Relaxed surfaces of FeCoB2 (P21/m)

Miller indices refer to the conventional cell with roughly a = 5.3 Å, b = 3.0 Å, c = 4.0 Å, beta = 90.3°. A slab's termination, or an adsorbate's site, needn't be the most stable one. Unless it was free, the lattice is the bulk crystal's, which may come from another functional.

A (210) slab (48 B, 24 Co and 24 Fe atoms), relaxed in r2SCAN:
96
Lattice="7.9685 0 0 -0.1028 7.9486 0 0 0 24.7494" pbc="T T F"
B 1.471 2.562 7.146
B 5.455 2.562 7.146
B 0.474 6.603 7.145
B 4.458 6.603 7.145
Fe 0.461 4.495 7.283
Fe 4.445 4.495 7.283
Co 1.505 0.47 7.369
Co 5.489 0.47 7.369
B 2.432 3.959 7.537
B 6.416 3.959 7.537
B 3.505 0.013 7.613
B 7.489 0.013 7.613
Fe 3.501 2.161 7.659
Fe 7.485 2.161 7.659
Co 2.473 6.1 7.685
Co 6.457 6.1 7.685
B 0.508 0.849 9.036
B 4.493 0.849 9.036
B 1.566 4.804 9.036
B 5.55 4.804 9.036
Co 1.506 2.721 9.232
Co 5.49 2.721 9.232
Fe 0.481 6.664 9.243
Fe 4.466 6.664 9.243
Co 2.57 0.331 9.629
Co 6.554 0.331 9.629
Fe 3.526 4.325 9.55
Fe 7.51 4.325 9.55
B 3.533 2.18 9.781
B 7.517 2.18 9.781
B 2.469 6.194 9.753
B 6.453 6.194 9.753
B 0.529 3.057 11.031
B 4.513 3.057 11.031
Co 1.511 4.904 11.146
Co 5.495 4.904 11.146
B 1.533 7.028 11.052
B 5.517 7.028 11.052
Fe 0.586 0.933 11.194
Fe 4.57 0.933 11.194
Co 2.566 2.566 11.592
Co 6.55 2.566 11.592
Fe 3.491 6.524 11.598
Fe 7.475 6.524 11.598
B 2.544 0.442 11.739
B 6.529 0.442 11.739
B 3.54 4.397 11.755
B 7.524 4.397 11.755
B 1.646 1.297 13.01
B 5.63 1.297 13.01
B 0.547 5.291 12.994
B 4.532 5.291 12.994
Fe 0.596 3.164 13.151
Fe 4.58 3.164 13.151
Co 1.521 7.122 13.157
Co 5.506 7.122 13.157
Fe 3.604 0.806 13.555
Fe 7.588 0.806 13.555
Co 2.576 4.784 13.603
Co 6.56 4.784 13.603
B 2.554 2.66 13.697
B 6.539 2.66 13.697
B 3.558 6.631 13.718
B 7.543 6.631 13.718
B 1.618 3.494 14.997
B 5.603 3.494 14.997
B 0.554 7.508 14.969
B 4.539 7.508 14.969
Co 1.62 1.409 15.121
Co 5.604 1.409 15.121
Fe 0.561 5.363 15.199
Fe 4.546 5.363 15.199
Fe 3.606 3.024 15.507
Fe 7.59 3.024 15.507
Co 2.581 6.967 15.518
Co 6.565 6.967 15.518
B 3.682 0.89 15.713
B 7.666 0.89 15.713
B 2.521 4.884 15.714
B 6.505 4.884 15.714
B 0.685 1.727 17.137
B 4.669 1.727 17.137
Co 1.614 3.588 17.064
Co 5.599 3.588 17.064
Fe 0.586 7.527 17.09
Fe 4.571 7.527 17.09
B 1.655 5.729 17.212
B 5.639 5.729 17.212
Co 2.685 1.27 17.381
Co 6.669 1.27 17.381
Fe 3.626 5.193 17.467
Fe 7.611 5.193 17.467
B 3.613 3.085 17.604
B 7.598 3.085 17.604
B 2.616 7.126 17.603
B 6.601 7.126 17.603
